Relaxed structures from a DFT study of P at the coincidence interface of Mo(001) with TiN(001)

They can include metastable forms and reference structures, such as a clean host or a free molecule. Learned potentials proposed many of the starting structures, and made any amorphous part.

A periodic cell (Mo73N36PTi36), relaxed in r2SCAN with the first 26 atoms held:
146
Lattice="6.3013 6.3013 0 -6.3013 6.3013 0 -0.3913 -0.3913 23.6406" pbc="T T T"
Ti 0.128 2.231 19.224
N -2.032 6.373 19.151
Ti 2.118 4.221 19.257
N -4.114 4.291 19.339
Ti 0.077 6.375 19.267
Ti -2.03 8.482 19.267
Ti 2.101 8.51 19.252
Ti 0.106 10.506 19.252
Ti -2.035 4.213 19.351
N 0.045 4.298 19.352
N 4.235 4.281 19.358
N 2.178 6.338 19.358
Ti -4.191 6.37 19.351
Ti 4.269 6.372 19.354
N 0.043 8.448 19.354
N -4.107 8.45 19.352
N 0.029 0.049 19.465
N -2.054 2.132 19.465
Mo -3.588 4.816 21.495
Mo -0.289 4.812 21.5
Mo 2.977 5.08 21.509
Mo -3.592 8.115 21.5
Mo -0.277 8.128 21.508
Mo -0.518 1.585 21.584
Mo 3.044 7.966 21.555
Mo -0.438 11.449 21.555
Mo 0.069 2.171 0.984
Mo -3.087 5.318 0.969
Mo 0.055 5.322 0.965
Mo 3.194 5.297 0.971
Mo -3.081 8.459 0.967
Mo 0.048 8.453 0.965
Mo 3.191 8.469 0.989
Mo 0.065 11.596 0.988
Mo -1.52 3.744 2.516
Mo 1.635 3.738 2.507
Mo -4.661 6.884 2.515
Mo -1.517 6.887 2.494
Mo 1.624 6.885 2.512
Mo -1.519 10.029 2.511
Mo 1.631 10.035 2.521
Mo 4.78 6.883 2.563
Mo 0.058 2.162 4.103
Mo -3.093 5.311 4.118
Mo 0.057 5.319 4.117
Mo 3.206 5.309 4.119
Mo -3.086 8.461 4.118
Mo 0.056 8.46 4.126
Mo 3.199 8.462 4.126
Mo 0.057 11.604 4.127
Mo -1.53 3.747 5.65
Mo 1.645 3.748 5.645
Mo -4.659 6.875 5.649
Mo -1.519 6.886 5.678
Mo 1.635 6.886 5.679
Mo 4.769 6.873 5.666
Mo -1.518 10.039 5.68
Mo 1.632 10.037 5.685
Mo 0.059 2.163 7.117
Mo -3.092 5.312 7.254
Mo 3.21 5.311 7.252
Mo 0.059 5.351 7.268
Mo -3.052 8.462 7.267
Mo 0.056 8.46 7.251
Mo 3.17 8.462 7.27
Mo 0.058 11.576 7.27
Mo -1.422 3.647 8.72
Mo 1.547 3.648 8.714
Mo -4.757 6.98 8.717
Mo 4.88 6.982 8.728
Mo -1.605 6.799 8.845
Mo 1.721 6.8 8.838
Mo -1.604 10.126 8.839
Mo 1.721 10.124 8.841
P 0.068 2.169 9.9
Mo 0.057 8.459 10.058
Mo 0.067 5.805 10.68
Mo -2.606 8.472 10.675
Mo 2.713 8.459 10.681
Mo 0.055 11.118 10.682
Mo -2.21 4.42 10.977
Mo 2.318 4.422 10.982
Mo -3.985 6.196 10.977
Mo 4.096 6.196 10.986
Ti 0.06 8.464 12.65
N 0.058 6.347 12.858
N -2.058 8.463 12.856
N 2.173 8.46 12.874
N 0.056 10.577 12.875
Ti 0.056 0.129 12.992
Ti -1.975 2.16 12.993
N 0.053 2.156 12.989
Ti 2.087 2.162 12.995
Ti -4.202 4.203 13.021
Ti 0.058 4.19 12.995
N -2.045 4.263 13.003
N 2.16 4.263 13.014
N -4.142 6.36 13.003
Ti -1.984 6.42 13.006
Ti 2.103 6.418 13.023
N 4.256 6.36 13.016
Ti -1.987 10.507 13.022
Ti -2.034 4.249 15.045
Ti -4.156 6.37 15.045
N -2.048 6.358 15.044
Ti 0.06 6.386 15.045
Ti -2.018 8.465 15.044
N 0.059 8.463 15.028
N -2.054 2.161 15.092
Ti 2.146 4.25 15.063
N -4.139 4.266 15.074
N 0.055 4.273 15.079
N 4.256 4.267 15.076
N -6.244 6.351 15.093
N 2.163 6.36 15.076
Ti 4.271 6.372 15.064
N -4.132 8.46 15.079
Ti 2.133 8.464 15.071
Ti 0.058 10.538 15.07
Ti 0.057 2.161 15.157
Ti 0.041 0.054 17.246
Ti -2.05 2.144 17.246
N 0.056 2.16 17.21
Ti -4.126 4.279 17.182
N -2.045 4.25 17.211
Ti 0.038 4.285 17.196
N 2.159 4.262 17.189
Ti 4.259 4.288 17.2
N -4.155 6.36 17.212
Ti -2.052 6.353 17.186
N 0.065 6.365 17.182
Ti 2.184 6.363 17.2
N 4.261 6.366 17.23
Ti -4.12 8.443 17.196
N -2.04 8.47 17.181
Ti 0.045 8.45 17.206
N 2.159 8.463 17.185
N 0.059 10.563 17.185
Mo -1.912 6.493 22.939
Mo 1.242 3.345 22.984
Mo -1.909 3.368 23.021
Mo -5.038 6.497 23.021
Mo 1.223 6.498 22.981
Mo -1.906 9.629 22.981
Mo 1.232 9.637 22.993
Mo 4.384 6.488 23.171

A slab (Mo73N36PTi36), relaxed in r2SCAN with the first 26 atoms held:
146
Lattice="6.3013 6.3013 0 -6.3013 6.3013 0 0 0 35.49" pbc="T T F"
Ti 0.128 2.231 12.841
N -2.032 6.373 12.768
Ti 2.118 4.221 12.874
Ti 0.077 6.375 12.884
Ti -2.03 8.482 12.884
Ti 2.101 8.51 12.869
Ti 0.106 10.506 12.869
Ti -2.035 4.213 12.968
N -4.114 4.291 12.956
N 0.045 4.298 12.969
N 4.235 4.281 12.975
N 2.178 6.338 12.975
Ti -4.191 6.37 12.968
Ti 4.269 6.372 12.971
N 0.043 8.448 12.971
N -4.107 8.45 12.969
N 0.029 0.049 13.082
N -2.054 2.132 13.082
Mo -3.588 4.816 15.112
Mo -0.289 4.812 15.117
Mo 2.977 5.08 15.126
Mo -3.592 8.115 15.117
Mo -0.277 8.128 15.126
Mo -0.518 1.585 15.201
Mo 3.044 7.966 15.172
Mo -0.438 11.449 15.172
N 0.052 2.156 6.526
N -2.043 4.259 6.495
N 2.16 4.264 6.509
N -4.146 6.362 6.495
N 0.057 6.361 6.499
N 4.258 6.361 6.512
N -2.044 8.463 6.498
N 2.162 8.458 6.517
N 0.053 10.567 6.517
Ti 0.056 0.059 6.685
Ti -2.045 2.161 6.684
Ti 2.157 2.158 6.675
Ti -4.143 4.262 6.677
Ti 0.055 4.262 6.675
Ti 4.256 4.261 6.679
Ti -2.045 6.361 6.652
Ti 2.158 6.36 6.679
Ti 0.055 8.46 6.673
N -2.045 6.36 8.646
N 0.056 0.06 8.691
N -2.043 2.16 8.691
Ti 0.06 2.164 8.717
N -4.142 4.264 8.68
Ti -2.045 4.257 8.668
N 0.053 4.262 8.674
Ti 2.15 4.254 8.69
N 4.259 4.261 8.679
Ti -4.149 6.36 8.668
Ti 0.061 6.362 8.677
N 2.157 6.362 8.679
Ti 4.259 6.363 8.692
N -4.143 8.458 8.674
Ti -2.043 8.465 8.676
N 0.055 8.46 8.669
Ti 2.152 8.468 8.702
Ti 0.063 10.556 8.701
Ti 0.039 0.058 10.83
Ti -2.046 2.143 10.833
N 0.057 2.161 10.809
N -2.043 4.249 10.832
Ti -4.12 4.285 10.791
Ti 0.038 4.279 10.782
N 2.155 4.259 10.808
Ti 4.254 4.294 10.809
Ti -2.057 6.348 10.799
N -4.156 6.362 10.831
N 0.064 6.363 10.81
Ti 2.19 6.358 10.807
Ti -4.126 8.443 10.782
N -2.042 8.47 10.81
Ti 0.046 8.452 10.77
N 2.158 8.463 10.813
N 0.058 10.563 10.813
N 4.263 6.367 10.853
Mo 1.243 3.347 16.614
Mo -1.914 6.49 16.566
Mo 1.224 6.498 16.614
Mo -1.906 9.628 16.615
Mo 1.232 9.637 16.626
Mo -1.908 3.365 16.655
Mo -5.039 6.496 16.656
Mo 4.383 6.486 16.808
Mo -3.479 4.925 18.234
Mo -0.337 4.931 18.23
Mo 2.802 4.908 18.234
Mo -3.474 8.07 18.229
Mo -0.343 8.062 18.227
Mo 2.796 8.079 18.247
Mo -0.326 11.202 18.249
Mo -0.324 1.78 18.256
Mo 1.24 3.342 19.794
Mo -1.911 3.352 19.806
Mo -5.054 6.492 19.809
Mo -1.91 6.494 19.769
Mo 1.232 6.491 19.795
Mo -1.915 9.636 19.792
Mo 1.238 9.643 19.809
Mo 4.39 6.492 19.854
Mo -0.334 1.77 21.389
Mo -3.486 4.92 21.379
Mo -0.336 4.92 21.381
Mo 2.814 4.917 21.386
Mo -3.485 8.069 21.379
Mo -0.34 8.068 21.373
Mo 2.815 8.071 21.383
Mo -0.334 11.218 21.387
Mo 1.24 3.341 22.944
Mo -1.911 6.491 22.948
Mo -1.913 3.339 22.963
Mo -5.063 6.487 22.975
Mo 1.241 6.495 22.977
Mo 4.39 6.492 22.974
Mo -1.909 9.642 22.959
Mo 1.24 9.64 22.982
Mo -0.352 1.773 24.528
Mo -3.484 4.903 24.524
Mo -0.344 4.938 24.532
Mo 2.821 4.933 24.531
Mo -3.466 8.071 24.527
Mo -0.327 8.072 24.512
Mo 2.804 8.073 24.512
Mo -0.336 11.203 24.524
Mo -1.928 3.328 26.126
Mo 1.239 3.355 26.066
Mo -5.06 6.48 26.108
Mo -1.893 6.486 26.129
Mo 4.373 6.485 26.136
Mo -1.893 9.628 26.124
Mo 1.239 6.518 26.175
Mo 1.241 9.637 26.186
Mo -0.469 8.043 27.528
Mo 2.944 8.051 27.526
Mo -0.296 1.83 27.617
Mo -0.26 4.844 27.608
Mo 2.736 4.836 27.608
Mo -3.486 5.019 27.573
Mo -3.518 8.128 27.618
Mo -0.331 11.314 27.573
P -5.062 6.532 28.762
Mo 1.24 3.33 28.987

A slab (Mo74N36PTi36), relaxed in r2SCAN with the first 26 atoms held:
147
Lattice="6.3013 6.3013 0 -6.3013 6.3013 0 0 0 35.49" pbc="T T F"
Ti 0.128 2.231 12.841
N -2.032 6.373 12.768
Ti 2.118 4.221 12.874
Ti 0.077 6.375 12.884
Ti -2.03 8.482 12.884
Ti 2.101 8.51 12.869
Ti 0.106 10.506 12.869
Ti -2.035 4.213 12.968
N -4.114 4.291 12.956
N 0.045 4.298 12.969
N 4.235 4.281 12.975
N 2.178 6.338 12.975
Ti -4.191 6.37 12.968
Ti 4.269 6.372 12.971
N 0.043 8.448 12.971
N -4.107 8.45 12.969
N 0.029 0.049 13.082
N -2.054 2.132 13.082
Mo -3.588 4.816 15.112
Mo -0.289 4.812 15.117
Mo 2.977 5.08 15.126
Mo -3.592 8.115 15.117
Mo -0.277 8.128 15.126
Mo -0.518 1.585 15.201
Mo 3.044 7.966 15.172
Mo -0.438 11.449 15.172
N 0.051 2.156 6.526
N -2.043 4.26 6.495
N 2.16 4.265 6.509
N -4.146 6.363 6.495
N 0.057 6.362 6.499
N 4.257 6.362 6.512
N -2.044 8.463 6.498
N 2.162 8.459 6.517
N 0.053 10.567 6.517
Ti 0.056 0.06 6.684
Ti -2.044 2.161 6.684
Ti 2.157 2.159 6.675
Ti -4.143 4.262 6.677
Ti 0.054 4.263 6.675
Ti 4.257 4.261 6.679
Ti -2.045 6.362 6.652
Ti 2.158 6.36 6.679
Ti 0.056 8.46 6.673
N -2.045 6.361 8.646
N 0.056 0.061 8.691
N -2.043 2.16 8.691
Ti 0.06 2.165 8.717
N 2.158 2.157 8.674
N -4.142 4.264 8.68
Ti -2.045 4.257 8.668
N 0.053 4.263 8.674
Ti 2.15 4.254 8.69
N 4.259 4.262 8.679
Ti -4.149 6.361 8.668
Ti 0.061 6.362 8.676
N 2.158 6.363 8.679
Ti 4.259 6.363 8.692
Ti -2.043 8.466 8.677
N 0.055 8.46 8.669
Ti 2.151 8.468 8.702
Ti 0.062 10.557 8.701
Ti 0.039 0.058 10.831
Ti -2.046 2.144 10.833
N 0.057 2.162 10.809
N -2.043 4.249 10.831
Ti -4.121 4.285 10.791
Ti 0.038 4.279 10.782
N 2.155 4.259 10.808
Ti 4.254 4.294 10.809
Ti -2.057 6.349 10.799
N -4.156 6.362 10.831
N 0.064 6.363 10.81
Ti 2.19 6.358 10.808
Ti -4.126 8.443 10.782
N -2.042 8.471 10.81
Ti 0.047 8.452 10.769
N 2.158 8.463 10.813
N 0.058 10.563 10.813
N 4.263 6.367 10.853
Mo 1.24 3.346 16.614
Mo -1.915 6.489 16.564
Mo 1.222 6.498 16.613
Mo -1.908 9.627 16.61
Mo 1.23 9.636 16.625
Mo -1.911 3.365 16.653
Mo -5.042 6.496 16.652
Mo 4.381 6.486 16.806
Mo -3.483 4.925 18.235
Mo -0.34 4.931 18.229
Mo 2.798 4.906 18.234
Mo -3.478 8.068 18.231
Mo -0.347 8.061 18.229
Mo 2.793 8.078 18.248
Mo -0.329 1.779 18.258
Mo -0.331 11.202 18.251
Mo 1.235 3.342 19.791
Mo -1.916 3.35 19.802
Mo -5.059 6.49 19.799
Mo -1.916 6.494 19.766
Mo 1.227 6.49 19.796
Mo -1.918 9.635 19.786
Mo 1.233 9.642 19.804
Mo 4.386 6.491 19.852
Mo -0.343 1.769 21.395
Mo -3.491 4.92 21.384
Mo -0.345 4.921 21.379
Mo 2.808 4.917 21.384
Mo -3.489 8.067 21.386
Mo -0.345 8.068 21.377
Mo 2.808 8.07 21.386
Mo -0.341 11.218 21.392
Mo 1.232 3.342 22.949
Mo -5.071 6.488 22.948
Mo -1.921 6.491 22.942
Mo -1.92 3.339 22.958
Mo 1.233 6.494 22.976
Mo 4.385 6.49 22.968
Mo -1.919 9.643 22.952
Mo 1.231 9.637 22.978
Mo -0.364 1.769 24.536
Mo -3.479 4.922 24.534
Mo -0.348 4.933 24.526
Mo 2.807 4.93 24.523
Mo -3.472 8.067 24.537
Mo -0.347 8.06 24.519
Mo 2.806 8.062 24.521
Mo -0.359 11.222 24.534
Mo -1.914 3.329 26.134
Mo 1.231 3.354 26.073
Mo -5.07 6.494 26.072
Mo -1.906 6.492 26.124
Mo 4.366 6.493 26.129
Mo -1.926 9.629 26.129
Mo 1.23 9.637 26.107
Mo 1.229 6.494 26.167
Mo 2.773 4.843 27.588
Mo -0.32 4.859 27.589
Mo -3.501 4.98 27.622
Mo -0.37 8.136 27.578
Mo 2.816 8.138 27.574
Mo -0.338 11.283 27.621
Mo -0.275 1.769 27.662
Mo -3.56 8.064 27.662
P 1.226 9.687 28.725
Mo 1.229 3.33 28.971
Mo -5.072 6.47 28.988

A slab (Mo73N36PTi36), relaxed in r2SCAN with the first 26 atoms held:
146
Lattice="6.3013 6.3013 0 -6.3013 6.3013 0 0 0 35.49" pbc="T T F"
Ti 0.128 2.231 12.841
N -2.032 6.373 12.768
Ti 2.118 4.221 12.874
Ti 0.077 6.375 12.884
Ti -2.03 8.482 12.884
Ti 2.101 8.51 12.869
Ti 0.106 10.506 12.869
Ti -2.035 4.213 12.968
N -4.114 4.291 12.956
N 0.045 4.298 12.969
N 4.235 4.281 12.975
N 2.178 6.338 12.975
Ti -4.191 6.37 12.968
Ti 4.269 6.372 12.971
N 0.043 8.448 12.971
N -4.107 8.45 12.969
N 0.029 0.049 13.082
N -2.054 2.132 13.082
Mo -3.588 4.816 15.112
Mo -0.289 4.812 15.117
Mo 2.977 5.08 15.126
Mo -3.592 8.115 15.117
Mo -0.277 8.128 15.126
Mo -0.518 1.585 15.201
Mo 3.044 7.966 15.172
Mo -0.438 11.449 15.172
N 0.051 2.156 6.526
N -2.043 4.259 6.495
N 2.16 4.264 6.508
N -4.147 6.362 6.494
N 0.057 6.362 6.498
N 4.257 6.362 6.511
N -2.044 8.463 6.498
N 2.162 8.459 6.517
N 0.053 10.567 6.517
Ti 0.056 0.06 6.684
Ti -2.044 2.161 6.684
Ti 2.157 2.159 6.675
Ti -4.143 4.262 6.677
Ti 0.054 4.263 6.675
Ti 4.256 4.26 6.678
Ti -2.045 6.362 6.652
Ti 2.158 6.36 6.678
Ti 0.056 8.46 6.673
N -2.045 6.361 8.646
N 0.055 0.06 8.691
N -2.043 2.16 8.69
Ti 0.06 2.164 8.717
N 2.158 2.157 8.674
N -4.142 4.264 8.68
Ti -2.045 4.257 8.668
N 0.053 4.263 8.674
Ti 2.15 4.254 8.69
N 4.259 4.261 8.678
Ti -4.149 6.361 8.668
Ti 0.061 6.362 8.676
N 2.157 6.363 8.679
Ti 4.259 6.363 8.691
Ti -2.043 8.466 8.676
N 0.055 8.46 8.668
Ti 2.151 8.468 8.702
Ti 0.062 10.557 8.701
Ti 0.04 0.058 10.831
Ti -2.046 2.144 10.833
N 0.057 2.162 10.809
N -2.044 4.249 10.831
Ti -4.121 4.285 10.79
Ti 0.037 4.279 10.781
N 2.156 4.259 10.807
Ti 4.254 4.294 10.809
Ti -2.057 6.348 10.799
N -4.156 6.362 10.831
N 0.064 6.363 10.81
Ti 2.19 6.358 10.807
Ti -4.126 8.443 10.781
N -2.042 8.47 10.81
Ti 0.047 8.452 10.769
N 2.158 8.463 10.813
N 0.058 10.564 10.812
N 4.263 6.367 10.853
Mo 1.239 3.346 16.613
Mo -1.916 6.491 16.562
Mo 1.221 6.498 16.61
Mo -1.909 9.627 16.607
Mo 1.229 9.638 16.622
Mo -1.912 3.365 16.652
Mo -5.043 6.495 16.652
Mo 4.38 6.487 16.805
Mo -3.486 4.925 18.235
Mo -0.342 4.93 18.227
Mo 2.796 4.906 18.232
Mo -3.48 8.068 18.227
Mo -0.347 8.061 18.234
Mo 2.792 8.078 18.245
Mo -0.332 11.201 18.248
Mo -0.33 1.779 18.257
Mo 1.233 3.343 19.791
Mo -1.919 3.351 19.8
Mo -5.062 6.493 19.797
Mo -1.918 6.494 19.764
Mo 1.225 6.491 19.791
Mo -1.921 9.636 19.783
Mo 1.232 9.644 19.8
Mo 4.382 6.492 19.851
Mo -0.348 1.769 21.39
Mo -3.494 4.918 21.385
Mo -0.347 4.921 21.378
Mo 2.803 4.915 21.386
Mo -3.493 8.067 21.379
Mo -0.347 8.067 21.403
Mo 2.804 8.069 21.382
Mo -0.345 11.214 21.388
Mo 1.228 3.345 22.945
Mo -5.074 6.489 22.947
Mo -1.926 6.492 22.94
Mo -1.925 9.645 22.945
Mo -1.929 3.343 22.954
Mo 1.226 6.496 22.972
Mo 4.374 6.491 22.97
Mo 1.224 9.639 22.973
Mo -0.363 1.767 24.524
Mo -3.504 4.904 24.511
Mo -0.356 4.933 24.515
Mo 2.794 4.929 24.51
Mo -3.476 8.068 24.515
Mo -0.342 8.066 24.549
Mo 2.796 8.068 24.506
Mo -0.356 11.202 24.515
Mo -1.935 3.335 26.142
Mo 1.226 3.349 26.077
Mo -5.077 6.483 26.077
Mo -1.952 6.463 26.107
Mo 4.366 6.501 26.143
Mo -1.949 9.672 26.108
Mo 1.243 6.477 26.154
Mo 1.245 9.658 26.156
P -0.4 8.067 27.239
Mo -0.289 1.773 27.631
Mo -0.308 4.811 27.61
Mo 2.737 4.829 27.595
Mo -3.558 4.999 27.598
Mo 3.025 8.067 27.553
Mo -0.304 11.33 27.61
Mo -3.601 8.064 27.68
Mo 1.207 3.351 28.991
Mo -5.087 6.487 28.988

A slab (Mo74N36PTi36), relaxed in r2SCAN with the first 26 atoms held:
147
Lattice="6.3013 6.3013 0 -6.3013 6.3013 0 0 0 35.49" pbc="T T F"
Ti 0.128 2.231 12.841
N -2.032 6.373 12.768
Ti 2.118 4.221 12.874
Ti 0.077 6.375 12.884
Ti -2.03 8.482 12.884
Ti 2.101 8.51 12.869
Ti 0.106 10.506 12.869
Ti -2.035 4.213 12.968
N -4.114 4.291 12.956
N 0.045 4.298 12.969
N 4.235 4.281 12.975
N 2.178 6.338 12.975
Ti -4.191 6.37 12.968
Ti 4.269 6.372 12.971
N 0.043 8.448 12.971
N -4.107 8.45 12.969
N 0.029 0.049 13.082
N -2.054 2.132 13.082
Mo -3.588 4.816 15.112
Mo -0.289 4.812 15.117
Mo 2.977 5.08 15.126
Mo -3.592 8.115 15.117
Mo -0.277 8.128 15.126
Mo -0.518 1.585 15.201
Mo 3.044 7.966 15.172
Mo -0.438 11.449 15.172
P 0.043 2.146 4.957
N -2.056 4.267 6.526
N 2.167 4.271 6.54
N -4.138 6.35 6.525
N 4.245 6.349 6.537
N 0.055 6.359 6.497
N -2.047 8.461 6.497
N 2.16 8.456 6.517
N 0.051 10.566 6.518
Ti -2.106 2.155 6.605
Ti 0.05 4.317 6.609
Ti -6.251 6.299 6.605
Ti -4.089 8.455 6.608
N 0.052 2.157 6.712
Ti -4.138 4.267 6.681
Ti 4.245 4.264 6.683
Ti 2.161 6.35 6.683
Ti -2.052 6.354 6.657
Ti 0.051 8.456 6.684
N -2.047 6.358 8.649
N -2.05 2.159 8.669
Ti 0.053 2.157 8.73
Ti -2.038 4.247 8.67
Ti 2.139 4.242 8.693
N -4.142 4.263 8.68
N 0.053 4.264 8.657
N 4.255 4.261 8.68
N -6.246 6.355 8.67
Ti -4.159 6.368 8.67
Ti 0.059 6.363 8.685
N 2.157 6.359 8.681
Ti 4.267 6.37 8.69
N -4.142 8.458 8.657
Ti -2.042 8.464 8.685
N 0.057 8.462 8.675
Ti 2.152 8.467 8.713
Ti 0.061 10.558 8.713
N 0.056 2.16 10.794
N -2.044 4.247 10.835
Ti -4.118 4.287 10.791
Ti 0.035 4.281 10.798
N 2.155 4.258 10.81
Ti 4.252 4.297 10.81
Ti -2.058 6.347 10.799
N -4.158 6.361 10.834
N 0.065 6.361 10.813
Ti 2.193 6.356 10.809
Ti -4.124 8.441 10.798
Ti 0.042 8.448 10.754
N -2.044 8.471 10.813
N 2.159 8.463 10.815
N 0.058 10.564 10.814
Ti 0.037 0.06 10.85
Ti -2.044 2.141 10.851
N 4.263 6.368 10.855
Mo 1.242 3.348 16.616
Mo -1.913 6.491 16.563
Mo 1.224 6.499 16.614
Mo -1.907 9.628 16.611
Mo 1.232 9.637 16.626
Mo -1.909 3.366 16.652
Mo -5.04 6.496 16.652
Mo 4.383 6.487 16.804
Mo -3.48 4.925 18.235
Mo -0.338 4.931 18.23
Mo 2.802 4.907 18.233
Mo -3.475 8.068 18.232
Mo -0.343 8.062 18.228
Mo 2.795 8.079 18.248
Mo -0.325 1.78 18.259
Mo -0.327 11.201 18.251
Mo 1.24 3.345 19.794
Mo -1.911 3.353 19.804
Mo -5.054 6.493 19.8
Mo -1.912 6.496 19.769
Mo 1.231 6.492 19.797
Mo -1.915 9.638 19.788
Mo 1.238 9.644 19.807
Mo 4.39 6.493 19.854
Mo -0.336 1.77 21.394
Mo -3.486 4.919 21.383
Mo -0.337 4.921 21.381
Mo 2.812 4.917 21.385
Mo -3.486 8.069 21.384
Mo -0.341 8.068 21.376
Mo 2.815 8.07 21.385
Mo -0.335 11.219 21.391
Mo 1.239 3.346 22.943
Mo -5.064 6.493 22.945
Mo -1.913 3.343 22.96
Mo -1.911 6.494 22.95
Mo 1.24 6.498 22.977
Mo 4.389 6.494 22.976
Mo -1.912 9.646 22.955
Mo 1.238 9.642 22.98
Mo -0.357 1.77 24.529
Mo -3.484 4.904 24.529
Mo -0.341 4.937 24.527
Mo 2.815 4.933 24.526
Mo -3.464 8.068 24.529
Mo -0.328 8.069 24.511
Mo 2.803 8.07 24.512
Mo -0.339 11.204 24.528
Mo -1.934 3.335 26.143
Mo 1.239 3.355 26.066
Mo -5.063 6.483 26.066
Mo -1.893 6.504 26.14
Mo 4.367 6.504 26.144
Mo -1.89 9.635 26.138
Mo 1.238 6.512 26.176
Mo 1.239 9.628 26.179
Mo -0.467 8.068 27.527
Mo 2.931 8.07 27.525
Mo -0.247 1.773 27.65
Mo -0.27 4.831 27.593
Mo 2.743 4.818 27.595
Mo -3.554 5.014 27.596
Mo -3.573 8.069 27.649
Mo -0.268 11.318 27.596
Mo 1.237 3.362 28.992
Mo -5.062 6.481 28.991
